Relaxed surfaces of BeCo (Pm-3m)

Miller indices refer to the conventional cell with roughly a = 2.6 Å. A slab's termination, or an adsorbate's site, needn't be the most stable one. Unless it was free, the lattice is the bulk crystal's, which may come from another functional.

A (100) slab (6 Be and 6 Co atoms, net moment 3.4 μB), relaxed in r2SCAN with the first 4 atoms held:
12
Lattice="2.5728 0 0 0 2.5728 0 0 0 28.1704" pbc="T T F"
Co 1.286 1.286 12.156
Be 0 0 13.442
Co 1.286 1.286 14.728
Be 0 0 16.015
Co 1.286 1.286 6.904
Be 0 0 8.328
Co 1.286 1.286 9.584
Be 0 0 10.863
Co 1.286 1.286 17.292
Be 0 0 18.602
Co 1.286 1.286 19.882
Be 0 0 20.983

A (110) slab (7 Be and 7 Co atoms, net moment 5.9 μB), relaxed in r2SCAN:
14
Lattice="2.5728 0 0 0 3.6385 0 0 0 24.9354" pbc="T T F"
Be 0 0 6.791
Co 1.286 1.819 7.083
Co 1.286 0 8.657
Be 0 1.819 8.948
Be 0 0 10.532
Co 1.286 1.819 10.666
Co 1.286 0 12.468
Be 0 1.819 12.468
Co 1.286 1.819 14.27
Be 0 0 14.404
Be 0 1.819 15.987
Co 1.286 0 16.279
Co 1.286 1.819 17.852
Be 0 0 18.145

A (210) slab (18 Be and 18 Co atoms, net moment 14.7 μB), relaxed in r2SCAN:
36
Lattice="2.5728 0 0 0 11.5059 0 0 0 24.3753" pbc="T T F"
Co 1.286 10.763 7.054
Be 0 1.092 7.566
Be 0 6.999 7.611
Co 1.286 8.722 8.026
Co 1.286 2.862 8.343
Be 0 4.816 8.578
Be 0 10.382 8.856
Co 1.286 6.406 9.174
Co 1.286 0.599 9.254
Be 0 8.093 9.832
Be 0 2.172 10.109
Co 1.286 4.021 10.339
Co 1.286 9.767 10.488
Be 0 5.801 10.865
Be 0 0.002 10.982
Co 1.286 7.475 11.587
Co 1.286 1.689 11.762
Be 0 3.452 12.188
Be 0 9.205 12.188
Co 1.286 5.215 12.613
Co 1.286 10.935 12.788
Be 0 6.902 13.393
Be 0 1.102 13.511
Co 1.286 8.642 13.887
Co 1.286 2.883 14.036
Be 0 4.732 14.267
Be 0 10.317 14.543
Co 1.286 6.304 15.121
Co 1.286 0.498 15.201
Be 0 8.028 15.52
Be 0 2.088 15.798
Co 1.286 4.041 16.033
Co 1.286 9.687 16.349
Be 0 5.811 16.809
Be 0 11.411 16.764
Co 1.286 7.646 17.321

A (310) slab (13 Be and 13 Co atoms, net moment 10.6 μB), relaxed in r2SCAN:
26
Lattice="2.5728 0 0 0 8.1359 0 0 0 23.7831" pbc="T T F"
Be 0 0 7.06
Co 1.286 3.878 7.112
Co 1.286 1.649 7.672
Be 0 5.834 7.704
Co 1.286 7.321 8.522
Be 0 3.097 8.775
Co 1.286 4.835 9.238
Be 0 0.775 9.382
Be 0 6.425 10.096
Co 1.286 2.342 10.288
Be 0 4.035 10.887
Co 1.286 8.047 11.085
Be 0 1.627 11.892
Co 1.286 5.695 11.892
Co 1.286 3.343 12.698
Be 0 7.355 12.896
Co 1.286 0.913 13.495
Be 0 4.965 13.687
Be 0 2.479 14.401
Co 1.286 6.555 14.545
Be 0 0.157 15.008
Co 1.286 4.069 15.261
Co 1.286 1.605 16.111
Be 0 5.556 16.079
Be 0 3.254 16.723
Co 1.286 7.512 16.671
